Relaxed structures from a DFT study of Ni substituting for Al at the asymmetric 52.2° grain boundary (3 -4 0)/(2 -11 10) (Σ75) in CsCl-type NiAl

They can include metastable forms and reference structures, such as a clean host or a free molecule. Learned potentials proposed many of the starting structures, and made any amorphous part.

The guest in the perfect crystal (Al71Ni73), relaxed in r2SCAN:
144
Lattice="12.8071 0 0 6.4036 11.455 0 2.5614 -5.7275 11.5264" pbc="T T T"
Ni 6.409 -0.001 0.005
Ni 12.808 -0.003 0.015
Ni 6.403 2.871 0.013
Ni 12.815 2.869 0.007
Ni 12.807 5.733 0
Ni 12.807 8.592 0
Al 1.927 1.435 0.645
Al 8.331 1.433 0.644
Al 8.329 4.296 0.642
Al 14.735 4.303 0.644
Al 14.728 7.162 0.64
Al 8.329 10.026 0.642
Al 14.735 10.021 0.643
Al 8.27 7.162 0.67
Ni 3.847 0.002 1.283
Ni 10.259 -0.005 1.286
Ni 3.855 2.872 1.287
Ni 10.251 2.866 1.284
Ni 10.238 5.739 1.28
Ni 16.637 5.719 1.277
Ni 10.238 8.583 1.28
Ni 16.637 8.603 1.278
Al 5.765 1.437 1.923
Al 12.168 1.43 1.923
Al 12.168 4.304 1.923
Al 5.765 4.361 1.923
Ni 5.764 7.161 1.923
Al 12.168 7.161 1.923
Al 12.168 10.019 1.923
Al 18.572 9.961 1.923
Ni 7.682 0.002 2.562
Ni 14.078 -0.005 2.559
Ni 7.674 2.872 2.559
Ni 14.086 2.866 2.562
Ni 7.7 5.72 2.568
Ni 14.099 5.739 2.566
Ni 7.7 8.604 2.569
Ni 14.099 8.584 2.566
Al 3.198 -1.435 3.202
Al 9.604 -1.428 3.204
Al 3.199 1.433 3.201
Al 9.602 1.435 3.202
Al 9.602 4.302 3.202
Al 16.008 4.297 3.204
Al 9.609 7.161 3.206
Al 16.066 7.161 3.176
Ni 5.118 -0.002 3.839
Ni 11.53 -0.003 3.833
Ni 5.125 2.871 3.831
Ni 11.524 2.869 3.841
Ni 11.53 5.731 3.846
Ni 11.53 8.591 3.846
Ni 17.928 5.72 3.858
Ni 17.926 8.603 3.859
Al 7.017 7.162 4.429
Al 7.045 -1.431 4.483
Al 13.449 -1.428 4.486
Al 7.043 1.433 4.482
Al 13.447 1.434 4.483
Al 7.045 4.294 4.486
Al 13.45 4.3 4.483
Al 13.453 7.161 4.483
Ni 2.563 0.003 5.124
Ni 8.964 0.002 5.124
Ni 8.966 2.865 5.125
Ni 15.368 2.866 5.123
Ni 8.955 5.736 5.126
Ni 15.372 5.738 5.116
Ni 8.955 8.585 5.125
Ni 15.372 8.585 5.116
Al 4.48 -1.433 5.763
Al 10.888 -1.433 5.76
Al 4.485 1.436 5.76
Al 10.888 1.432 5.761
Al 10.883 4.3 5.764
Al 17.292 4.302 5.759
Al 10.885 7.161 5.766
Al 17.289 7.162 5.77
Ni 6.404 -2.864 6.405
Ni 12.811 -2.867 6.398
Ni 6.402 -0.001 6.406
Ni 12.808 0.004 6.406
Ni 6.404 2.863 6.407
Ni 12.807 2.869 6.404
Ni 6.408 5.737 6.397
Ni 12.807 5.729 6.407
Al 8.325 -1.431 7.045
Al 14.73 -1.429 7.045
Al 8.325 1.433 7.046
Al 14.73 1.434 7.044
Al 8.323 4.296 7.048
Al 14.732 4.299 7.042
Al 8.323 7.162 7.043
Al 14.73 7.161 7.045
Ni 3.84 -2.863 7.688
Ni 10.246 -2.858 7.692
Ni 3.848 0.003 7.684
Ni 10.248 -0.002 7.681
Ni 10.248 2.866 7.683
Ni 16.655 2.868 7.682
Ni 10.243 5.727 7.69
Ni 16.65 5.729 7.689
Al 5.765 -1.431 8.327
Al 12.169 -1.429 8.327
Al 5.768 1.434 8.329
Al 12.168 1.434 8.327
Al 12.166 4.296 8.33
Al 18.574 4.3 8.324
Al 12.168 7.161 8.328
Al 18.573 7.162 8.326
Ni 7.686 -2.863 8.967
Ni 14.092 -2.859 8.967
Ni 7.684 0.007 8.974
Ni 14.091 0.004 8.967
Ni 7.683 2.858 8.976
Ni 14.091 2.866 8.965
Ni 7.687 5.732 8.965
Ni 14.092 5.726 8.968
Al 3.203 -4.296 9.613
Al 9.607 -4.292 9.611
Al 9.607 -1.426 9.613
Al 16.015 -1.426 9.609
Al 9.609 1.433 9.602
Al 16.013 1.435 9.606
Al 9.606 4.294 9.613
Al 16.015 4.295 9.609
Ni 5.124 -2.863 10.248
Ni 11.531 -2.861 10.249
Ni 5.136 0.011 10.247
Ni 17.943 2.859 10.247
Ni 11.53 5.73 10.25
Ni 17.932 5.73 10.247
Ni 11.526 0.01 10.256
Ni 11.526 2.857 10.256
Al 7.047 -4.294 10.889
Al 13.452 -4.293 10.89
Al 7.046 -1.432 10.886
Al 13.45 -1.429 10.889
Al 7.074 1.433 10.943
Al 13.445 1.434 10.889
Al 13.448 4.296 10.889
Al 19.853 4.301 10.886
Ni 8.972 -0.008 11.514
Ni 8.97 2.875 11.514
